Relaxed surfaces of CaZn3Pt12 (Im-3m)

Miller indices refer to the conventional cell with roughly a = 7.9 Å. A slab's termination, or an adsorbate's site, needn't be the most stable one. Unless it was free, the lattice is the bulk crystal's, which may come from another functional.

A (111) slab (5 Ca, 60 Pt and 15 Zn atoms), relaxed in r2SCAN:
80
Lattice="11.1408 0 0 5.5704 9.6483 0 0 0 24.2162" pbc="T T F"
Ca 0 0 7.018
Pt 4.156 2.399 7.55
Pt 6.985 2.399 7.55
Pt 5.57 4.85 7.55
Zn 5.57 0.079 7.56
Zn 2.854 4.785 7.56
Zn 8.287 4.785 7.56
Pt 11.141 4.837 7.635
Pt 9.759 7.23 7.635
Pt 12.523 7.23 7.635
Pt 9.741 2.533 7.682
Pt 12.541 2.533 7.682
Pt 7.064 7.17 7.682
Pt 15.218 7.17 7.682
Pt 8.464 9.594 7.682
Pt 13.818 9.594 7.682
Pt 1.38 0.797 9.813
Pt 9.76 0.797 9.813
Ca 5.57 3.216 9.828
Zn 11.141 3.26 9.849
Pt 9.697 5.599 9.823
Pt 12.584 5.599 9.823
Zn 8.394 8.018 9.849
Zn 13.888 8.018 9.849
Pt 5.57 8.054 9.813
Pt 11.141 8.099 9.823
Pt 4.145 0.786 9.928
Pt 6.996 0.786 9.928
Pt 2.753 3.196 9.928
Pt 8.388 3.196 9.928
Pt 4.179 5.666 9.928
Pt 6.962 5.666 9.928
Pt 11.141 1.627 12.006
Pt 6.979 8.835 12.006
Pt 15.303 8.835 12.006
Zn 2.785 1.608 12.108
Zn 8.356 1.608 12.108
Pt 9.727 3.984 12.108
Pt 12.554 3.984 12.108
Zn 5.57 6.432 12.108
Pt 8.314 6.432 12.108
Ca 11.141 6.432 12.108
Pt 13.968 6.432 12.108
Pt 9.727 8.88 12.108
Pt 12.554 8.88 12.108
Pt 5.57 1.59 12.21
Pt 4.162 4.029 12.21
Pt 6.979 4.029 12.21
Pt 2.817 0.02 14.288
Pt 8.323 0.02 14.288
Pt 1.426 2.43 14.288
Pt 9.715 2.43 14.288
Pt 4.179 7.198 14.288
Pt 6.962 7.198 14.288
Ca 0 0 14.388
Pt 4.19 2.419 14.404
Pt 6.951 2.419 14.404
Pt 5.57 4.81 14.404
Zn 8.394 4.846 14.367
Pt 11.141 4.765 14.393
Zn 13.888 4.846 14.367
Pt 9.697 7.266 14.393
Pt 12.584 7.266 14.393
Zn 11.141 9.604 14.367
Pt 4.171 0.683 16.534
Pt 6.97 0.683 16.534
Pt 2.677 3.27 16.534
Pt 8.464 3.27 16.534
Pt 4.077 5.695 16.534
Pt 7.064 5.695 16.534
Pt 9.759 5.634 16.581
Pt 12.523 5.634 16.581
Pt 11.141 8.028 16.581
Pt 1.415 0.817 16.666
Pt 9.726 0.817 16.666
Zn 11.141 3.137 16.656
Pt 5.57 8.015 16.666
Zn 8.287 8.08 16.656
Zn 13.995 8.08 16.656
Ca 5.57 3.216 17.198

A (211) slab (4 Ca, 48 Pt and 12 Zn atoms), relaxed in r2SCAN with the first 24 atoms held:
64
Lattice="6.8223 0 0 0 11.1408 0 0 0 27.1332" pbc="T T F"
Pt 4.498 4.147 11.548
Pt 4.498 6.994 11.548
Pt 4.548 1.423 11.618
Pt 4.548 9.718 11.618
Zn 0 0 12.369
Pt 0 2.724 12.369
Ca 0 5.57 12.369
Pt 0 8.417 12.369
Pt 2.274 1.423 13.121
Pt 2.274 9.718 13.121
Pt 2.324 4.147 13.191
Pt 2.324 6.994 13.191
Pt 4.598 0 13.942
Zn 4.548 2.785 13.977
Pt 4.498 5.57 14.013
Zn 4.548 8.356 13.977
Pt 6.772 1.423 14.764
Pt 0 4.147 14.834
Pt 0 6.994 14.834
Pt 6.772 9.718 14.764
Ca 2.274 0 15.585
Pt 2.274 2.846 15.585
Zn 2.274 5.57 15.585
Pt 2.274 8.295 15.585
Pt 0.432 0 7.707
Zn 0.003 2.795 7.72
Pt 0.081 5.57 7.692
Zn 0.003 8.346 7.72
Pt 2.324 4.241 8.427
Pt 2.324 6.9 8.427
Ca 4.553 0 8.455
Pt 2.248 1.655 8.577
Pt 2.248 9.486 8.577
Zn 4.603 5.57 8.937
Pt 4.534 2.907 9.111
Pt 4.534 8.233 9.111
Pt 6.741 1.378 10.006
Pt 6.8 4.14 9.966
Pt 6.8 7.001 9.966
Pt 6.741 9.763 10.006
Pt 2.294 0 10.773
Zn 2.236 2.844 10.845
Pt 2.34 5.57 10.786
Zn 2.236 8.297 10.845
Pt 4.548 1.441 16.324
Pt 4.548 9.7 16.324
Pt 4.533 4.208 16.378
Pt 4.533 6.933 16.378
Pt 6.753 0 17.122
Zn 0.048 2.728 17.108
Pt 0.029 5.57 17.14
Zn 0.048 8.412 17.108
Pt 2.268 4.193 17.967
Pt 2.268 6.947 17.967
Pt 2.242 1.401 18.136
Pt 2.242 9.74 18.136
Zn 4.385 0 18.745
Pt 4.501 2.739 18.692
Pt 4.501 8.402 18.692
Pt 6.776 4.047 19.328
Pt 6.776 7.094 19.328
Pt 6.62 1.352 19.375
Pt 6.62 9.789 19.375
Ca 4.321 5.57 19.486

A (110) slab (2 Ca, 24 Pt and 6 Zn atoms), relaxed in r2SCAN with the first 16 atoms held:
32
Lattice="6.8223 0 0 -2.2741 6.4322 0 0 0 24.7377" pbc="T T F"
Pt 0 0 10.234
Zn 4.548 1.608 10.295
Zn 0 4.824 10.295
Pt 2.274 3.216 10.356
Pt 2.324 0.822 11.657
Pt 0 2.465 11.657
Pt 4.548 3.967 11.657
Pt 2.224 5.611 11.657
Ca 0 0 13.08
Pt 4.498 1.643 13.08
Zn 2.274 3.216 13.08
Pt 0.05 4.789 13.08
Pt 2.324 0.822 14.504
Pt 0 2.465 14.504
Pt 4.548 3.967 14.504
Pt 2.224 5.611 14.504
Ca 2.274 3.216 7.15
Zn 0 0 7.647
Pt 4.66 1.529 7.74
Pt -0.112 4.903 7.74
Pt 2.293 0.842 8.88
Pt 0.03 2.442 8.88
Pt 4.518 3.99 8.88
Pt 2.255 5.59 8.88
Pt 2.274 3.216 15.849
Pt 0 0 15.993
Zn 4.603 1.569 15.98
Zn -0.055 4.863 15.98
Pt 2.341 0.812 17.125
Pt -0.015 2.478 17.125
Pt 4.563 3.954 17.125
Pt 2.207 5.62 17.125

A (321) slab (5 Ca, 60 Pt and 15 Zn atoms), relaxed in r2SCAN with the first 32 atoms held:
80
Lattice="6.8223 0 0 -2.2741 17.0179 0 0 0 25.9926" pbc="T T F"
Pt -0.05 14.56 11.137
Zn 0 1.823 11.16
Pt 4.598 6.104 11.183
Zn 2.274 10.332 11.16
Pt 4.548 8.793 11.628
Pt 2.224 0.337 11.675
Pt -0.05 4.552 11.721
Pt 2.274 13.007 11.675
Zn 0 7.293 12.213
Pt 4.548 11.588 12.166
Ca 2.274 15.802 12.213
Pt 2.274 2.999 12.259
Pt 0.05 10.035 12.704
Pt 4.548 1.579 12.75
Pt 2.274 5.794 12.797
Pt 4.598 14.25 12.75
Pt 2.224 8.482 13.242
Pt 0.05 0.027 13.288
Zn 4.548 4.254 13.265
Zn 0 12.763 13.265
Pt 0 2.715 13.734
Pt 4.548 6.929 13.78
Pt 2.224 11.277 13.78
Pt -0.05 15.492 13.826
Zn 2.274 1.216 14.318
Pt 0 5.51 14.272
Ca 4.548 9.725 14.318
Pt 2.274 13.939 14.364
Pt 2.324 3.957 14.81
Pt 0.05 8.172 14.856
Pt 4.548 12.52 14.856
Pt 2.274 16.734 14.902
Pt 2.496 16.811 7.716
Ca -0.123 10.924 7.752
Zn 4.601 2.428 8.164
Pt 4.721 15.225 8.18
Pt 0.201 0.839 8.614
Pt -0.001 13.747 8.62
Pt 4.969 5.103 8.65
Pt 2.326 9.408 8.73
Zn 0.177 16.437 8.905
Zn 4.498 7.842 9.082
Pt 2.251 12.067 9.105
Pt 0.026 3.365 9.19
Pt 2.342 2.055 9.538
Ca 2.317 4.993 9.463
Pt 2.339 14.763 9.482
Pt 4.494 10.61 9.557
Pt -0.007 6.594 9.718
Zn 4.512 13.251 9.914
Pt -0.021 9.165 10.069
Pt 4.589 0.659 10.158
Pt -0.054 11.851 10.62
Pt 4.504 3.363 10.699
Pt 2.254 7.621 10.679
Pt 4.612 16.078 10.686
Zn 2.325 6.726 15.281
Pt 0.025 11.023 15.285
Zn 4.52 15.206 15.276
Pt 4.609 2.478 15.366
Pt 2.199 9.449 15.809
Pt 0.039 0.973 15.881
Pt 4.575 5.151 15.856
Pt 0 13.74 15.927
Pt -0.004 16.469 16.438
Pt 4.497 7.835 16.529
Zn 2.245 12.256 16.561
Pt 2.39 2.125 16.804
Pt -0.047 6.419 16.88
Pt 2.232 14.895 16.894
Pt 4.331 10.606 17.119
Ca -0.204 3.526 17.204
Pt 2.252 5.027 17.228
Zn 4.521 0.567 17.339
Zn -0.288 9.103 17.444
Pt 4.481 13.407 17.357
Pt 4.424 16.092 17.679
Pt 2.075 7.643 17.756
Pt -0.22 11.781 17.772
Pt 1.866 10.287 18.227
